Relaxed crystal structures

Ta5Nb7 (Cmmm), relaxed in r2SCAN:
{"group": "Cmmm", "cell": {"a": 6.61, "b": 19.824, "c": 3.301}, "sites": [["Ta", "2a", 0, 0, 0], ["Ta", "4f", 0.25, 0.25, 0.5], ["Ta", "4i", 0, 0.165, 0], ["Nb", "2b", 0.5, 0, 0], ["Nb", "4i", 0, 0.333, 0], ["Nb", "8q", 0.248, 0.4165, 0.5]]}

NbMoSi (P-62m), relaxed in r2SCAN:
{"group": "P-62m", "cell": {"a": 6.918, "c": 3.337}, "sites": [["Nb", "3g", 0.5965, 0, 0.5], ["Mo", "3f", 0.2586, 0, 0], ["Si", "2c", "1/3", "2/3", 0], ["Si", "1b", 0, 0, 0.5]]}

NbWSi (P-62m), relaxed in r2SCAN:
{"group": "P-62m", "cell": {"a": 6.921, "c": 3.337}, "sites": [["Nb", "3g", 0.5978, 0, 0.5], ["W", "3f", 0.2582, 0, 0], ["Si", "2c", "1/3", "2/3", 0], ["Si", "1b", 0, 0, 0.5]]}

Nb8FeSi3 (P422), relaxed in r2SCAN:
{"group": "P422", "cell": {"a": 6.198, "c": 5.068}, "sites": [["Nb", "8p", 0.1572, 0.6637, 0.2474], ["Fe", "1a", 0, 0, 0], ["Si", "1b", 0, 0, 0.5], ["Si", "1c", 0.5, 0.5, 0], ["Si", "1d", 0.5, 0.5, 0.5]]}

Nb10NiSi5 (I422), relaxed in r2SCAN:
{"group": "I422", "cell": {"a": 6.597, "c": 11.778}, "sites": [["Nb", "16k", 0.1664, 0.6672, 0.0996], ["Nb", "4e", 0, 0, 0.2488], ["Ni", "2a", 0, 0, 0], ["Si", "2b", 0, 0, 0.5], ["Si", "8j", 0.3712, 0.8712, 0.25]]}

Nb12NiSi5 (I422), relaxed in r2SCAN:
{"group": "I422", "cell": {"a": 6.202, "c": 15.145}, "sites": [["Nb", "16k", 0.1611, 0.66, 0.0822], ["Nb", "8j", 0.3376, 0.8376, 0.25], ["Ni", "2a", 0, 0, 0], ["Si", "2b", 0, 0, 0.5], ["Si", "4e", 0, 0, 0.1615], ["Si", "4e", 0, 0, 0.3326]]}

Nb8NiBeSi2 (P422), relaxed in r2SCAN:
{"group": "P422", "cell": {"a": 6.163, "c": 4.989}, "sites": [["Nb", "8p", 0.1614, 0.6576, 0.2416], ["Ni", "1a", 0, 0, 0], ["Si", "1b", 0, 0, 0.5], ["Be", "1c", 0.5, 0.5, 0], ["Si", "1d", 0.5, 0.5, 0.5]]}

Ta4Nb4NiBeSi2 (P4), relaxed in r2SCAN:
{"group": "P4", "cell": {"a": 6.159, "c": 4.962}, "sites": [["Nb", "4d", 0.1605, 0.6563, 0.243], ["Ta", "4d", 0.1628, 0.3403, 0.7598], ["Ni", "1a", 0, 0, -0.0006], ["Si", "1a", 0, 0, 0.4978], ["Be", "1b", 0.5, 0.5, 0.0008], ["Si", "1b", 0.5, 0.5, 0.5003]]}

Ta4Nb4NiBeSi2 (P4/nbm), relaxed in r2SCAN:
{"group": "P4/nbm", "origin": 1, "cell": {"a": 6.161, "c": 9.93}, "sites": [["Ta", "8m", 0.1591, 0.6591, 0.1213], ["Nb", "8m", 0.339, 0.839, 0.378], ["Ni", "2a", 0, 0, 0], ["Be", "2b", 0, 0, 0.5], ["Si", "4g", 0, 0, 0.2511]]}
